Relaxed structures from a DFT study of an interstitial N2 molecule in amorphous In-Zn oxide (In:Zn = 1:2)

They can include metastable forms and reference structures, such as a clean host or a free molecule. Learned potentials proposed many of the starting structures, and made any amorphous part.

A periodic cell (In24N2O84Zn48), relaxed in r2SCAN:
158
Lattice="12.6061 0 0 0 12.6061 0 0 0 12.6061" pbc="T T T"
O 4.785 4.521 0.028
Zn 4.885 8.245 0.199
Zn 4.254 12.483 0.223
O 12.569 8.339 0.28
Zn 1.275 11.898 0.449
O 9.556 5.02 0.549
In 8.127 9.96 0.451
O 10.268 10.25 0.533
Zn 11.738 6.623 0.561
O 12.514 4.887 0.847
In 11.851 1.53 0.945
Zn 8.094 3.789 0.938
O 4.241 1.749 1.088
O 6.136 9.47 1.083
Zn 2.528 2.686 1.154
Zn 8.752 0.646 1.525
In 8.644 6.755 1.477
O 1.235 1.219 1.611
O 1.877 7.112 1.728
O 7.513 2.159 1.803
O 0.791 10.665 1.842
O 7.164 5.348 1.855
In 5.062 5.027 2.025
O 4.812 7.158 2
Zn 11.396 10.941 2.035
O 7.882 11.489 1.956
O 10.665 0.149 2.125
O 10.648 2.75 2.118
Zn 1.416 5.256 2.067
Zn 0.732 8.717 2.054
O 4.13 11.86 2.092
Zn 5.921 11.152 2.217
O 10.644 6.744 2.336
O 2.945 4.175 2.39
In 11.01 4.67 2.527
O 8.227 8.387 2.766
Zn 2.517 11.079 2.78
Zn 4.425 1.087 2.903
Zn 3.195 7.506 3.085
In 6.196 8.316 3.107
Zn 8.703 10.264 3.357
Zn 1.33 1.063 3.562
Zn 10.688 1.459 3.622
O 0.205 4.879 3.634
O 3.014 9.387 3.625
O 10.702 9.964 3.586
O 5.304 3.835 3.702
Zn 10.995 8.028 3.722
In 6.934 2.426 3.801
O 6.046 10.271 3.946
O 0.382 8.221 3.97
O 3.064 1.753 4.199
O 5.708 0.779 4.346
O 8.955 1.63 4.447
O 1.426 11.769 4.375
O 12.379 1.712 4.54
O 2.816 6.162 4.522
In 3.307 3.933 4.586
Zn 0.857 6.453 4.655
O 10.316 4.446 4.857
O 5.346 7.807 5.001
Zn 4.398 9.666 5.038
In 1.395 9.734 5.078
O 8.698 10.766 5.224
Zn 6.278 11.676 5.304
In 12.362 3.703 5.412
Zn 9.093 0.086 5.552
O 7.263 3.312 5.677
O 10.562 7.867 5.658
Zn 0.148 0.005 5.776
Zn 9.24 3.131 5.799
Zn 9.67 6.061 5.773
In 10.609 10.095 5.764
In 3.739 0.716 5.906
O 1.762 3.593 6.081
O 4.372 11.359 6.074
In 3.8 6.855 6.255
O 2.801 8.822 6.336
O 10.888 12.526 6.342
O 4.336 4.633 6.425
O 0.164 5.793 6.361
O 7.876 6.484 6.407
In 6.386 5.036 6.484
O 12.553 10.281 6.519
Zn 6.675 8.053 6.61
O 7.45 12.516 6.669
O 1.799 0.497 6.816
O 6.408 9.841 7.088
Zn 11.618 7.127 7.18
Zn 8.085 10.683 7.213
In 6.986 1.797 7.342
O 4.832 1.654 7.439
O 11.931 2.784 7.399
O 9.088 2.424 7.614
O 5.495 6.825 7.603
Zn 1.232 2.175 7.679
In 1.465 5.025 7.825
O 10.213 5.805 7.752
O 9.902 10.21 7.835
Zn 4.718 10.436 7.829
Zn 10.633 1.188 7.856
O 2.691 6.664 8.117
Zn 2.022 8.606 8.143
O 6.518 3.815 8.23
Zn 8.607 6.588 8.439
In 4.418 3.556 8.455
Zn 10.975 4.151 8.482
O 0.057 8.041 8.549
Zn 2.202 12.147 8.46
In 12.007 10.085 8.602
O 2.373 3.428 8.78
O 3.82 9.046 9.048
O 1.411 10.461 9.124
O 4.033 11.771 9.147
O 8.064 8.263 9.17
O 1.414 1.028 9.45
O 12.581 4.91 9.414
In 4.5 7.12 9.417
O 7.145 1.312 9.506
Zn 9.127 9.731 9.617
O 10.799 0.508 9.725
Zn 5.189 0.63 9.669
In 7.897 3.405 9.7
O 4.522 5.118 9.971
Zn 12.605 6.807 10.039
N 6.293 10.428 9.962
O 9.912 3.716 10.12
O 7.969 5.647 10.169
O 4.465 2.313 10.325
Zn 2.55 2.186 10.425
O 10.965 9.931 10.395
Zn 12.573 0.843 10.551
In 3.041 10.332 10.577
N 5.726 10.101 10.841
Zn 10.181 2.03 10.945
Zn 7.567 7.546 10.864
Zn 7.642 0.198 11.071
O 8.417 10.954 11.102
Zn 9.668 5.394 11.222
O 1.625 6.115 11.229
Zn 6.104 5.263 11.289
O 11.083 6.734 11.261
O 5.691 7.25 11.271
Zn 3.24 4.93 11.444
In 0.33 4.318 11.453
In 10.407 11.684 11.514
O 11.973 2.477 11.664
O 7.188 3.534 11.706
O 5.826 0.332 11.778
O 2.142 3.338 11.929
O 2.72 11.933 11.855
Zn 10.856 8.708 11.956
O 3.222 8.825 12.001
O 9.229 0.833 12.147
In 5.5 2.443 12.203
O 12.234 12.447 12.195
Zn 1.806 7.636 12.418
O 8.693 8.025 12.374

A periodic cell (In24N2O84Zn48), relaxed in HSE06:
158
Lattice="12.6061 0 0 0 12.6061 0 0 0 12.6061" pbc="T T T"
O 4.777 4.524 0.025
Zn 4.887 8.251 0.19
Zn 4.235 12.487 0.218
O 12.567 8.328 0.296
In 8.136 9.968 0.436
Zn 1.254 11.872 0.421
O 10.27 10.265 0.517
O 9.545 5.026 0.558
Zn 11.71 6.621 0.558
O 12.521 4.902 0.849
Zn 8.073 3.795 0.935
In 11.869 1.529 0.952
O 4.244 1.753 1.072
Zn 2.534 2.693 1.149
O 6.154 9.459 1.08
Zn 8.758 0.636 1.534
In 8.637 6.751 1.489
O 1.239 1.232 1.619
O 1.888 7.123 1.738
O 7.551 2.166 1.837
O 7.151 5.358 1.838
O 0.794 10.668 1.841
O 7.894 11.466 1.949
In 5.064 5.025 2.017
O 4.818 7.153 2.007
Zn 11.385 10.948 2.041
O 10.68 0.166 2.126
O 10.697 2.766 2.12
Zn 1.417 5.273 2.082
Zn 0.741 8.72 2.064
O 4.137 11.861 2.085
Zn 5.924 11.132 2.215
O 10.631 6.731 2.343
O 2.943 4.18 2.393
In 11.026 4.677 2.526
O 8.214 8.344 2.811
Zn 2.519 11.08 2.784
Zn 4.424 1.089 2.895
Zn 3.205 7.508 3.094
In 6.192 8.31 3.103
Zn 8.692 10.232 3.366
Zn 1.334 1.076 3.569
Zn 10.695 1.483 3.618
O 0.198 4.893 3.641
O 3.008 9.391 3.632
O 10.698 9.953 3.586
O 5.302 3.82 3.674
Zn 10.999 8.02 3.728
In 6.94 2.422 3.807
O 6.057 10.258 3.944
O 0.386 8.222 3.981
O 3.078 1.748 4.213
O 5.727 0.779 4.312
O 1.417 11.761 4.379
O 8.968 1.621 4.455
O 12.386 1.726 4.548
O 2.823 6.161 4.529
In 3.32 3.933 4.58
Zn 0.867 6.453 4.672
O 10.326 4.442 4.875
O 5.336 7.805 4.99
Zn 4.4 9.668 5.032
In 1.393 9.734 5.079
O 8.721 10.765 5.226
Zn 6.27 11.696 5.287
In 12.365 3.712 5.413
Zn 9.115 0.084 5.571
O 7.259 3.307 5.673
O 10.56 7.857 5.661
Zn 0.151 0.017 5.77
Zn 9.237 3.119 5.793
Zn 9.667 6.055 5.791
In 10.609 10.071 5.764
In 3.736 0.716 5.915
O 1.765 3.615 6.061
O 4.377 11.37 6.062
In 3.801 6.853 6.25
O 2.794 8.819 6.328
O 4.355 4.631 6.408
O 0.168 5.793 6.375
O 7.866 6.465 6.42
O 10.906 12.528 6.362
In 6.392 5.021 6.49
O 12.541 10.242 6.515
Zn 6.657 8.041 6.592
O 7.451 12.518 6.658
O 1.809 0.499 6.821
O 6.407 9.825 7.097
Zn 11.616 7.122 7.188
Zn 8.08 10.678 7.188
In 6.996 1.79 7.344
O 4.846 1.666 7.411
O 11.936 2.804 7.398
O 9.081 2.415 7.608
O 5.484 6.816 7.593
Zn 1.231 2.18 7.665
In 1.463 5.025 7.824
O 10.212 5.812 7.768
O 9.909 10.202 7.828
Zn 4.714 10.433 7.82
Zn 10.633 1.197 7.863
O 2.693 6.652 8.099
Zn 2.021 8.595 8.135
O 6.522 3.81 8.231
In 4.426 3.555 8.437
Zn 10.979 4.159 8.498
Zn 8.596 6.583 8.452
Zn 2.192 12.156 8.481
O 0.056 8.034 8.561
In 12.011 10.067 8.592
O 2.387 3.432 8.743
O 3.813 9.033 9.05
O 1.403 10.46 9.122
O 4.03 11.762 9.144
O 8.091 8.259 9.197
O 12.596 4.898 9.434
In 4.504 7.116 9.4
O 1.4 1.043 9.45
O 7.144 1.317 9.501
Zn 9.145 9.738 9.614
O 10.79 0.528 9.739
Zn 5.187 0.622 9.678
In 7.882 3.401 9.708
O 4.513 5.121 9.954
N 6.303 10.41 9.961
O 9.886 3.713 10.122
Zn 12.595 6.794 10.051
O 7.951 5.64 10.183
O 4.458 2.315 10.3
Zn 2.543 2.215 10.396
O 10.981 9.962 10.387
Zn 12.558 0.864 10.551
In 3.031 10.317 10.563
N 5.735 10.105 10.838
Zn 7.565 7.546 10.878
Zn 10.184 2.041 10.966
Zn 7.635 0.209 11.08
O 8.419 10.96 11.105
Zn 9.655 5.393 11.233
O 1.618 6.118 11.241
O 5.679 7.252 11.25
Zn 6.09 5.265 11.279
O 11.065 6.75 11.264
Zn 3.237 4.939 11.433
In 0.339 4.322 11.472
In 10.399 11.701 11.51
O 11.972 2.492 11.684
O 7.165 3.517 11.702
O 5.809 0.346 11.764
O 2.142 3.342 11.918
Zn 10.892 8.74 11.948
O 2.716 11.897 11.851
O 3.218 8.828 11.992
O 9.221 0.832 12.15
In 5.466 2.45 12.172
O 12.222 12.46 12.193
Zn 1.806 7.638 12.43
O 8.669 8.026 12.405
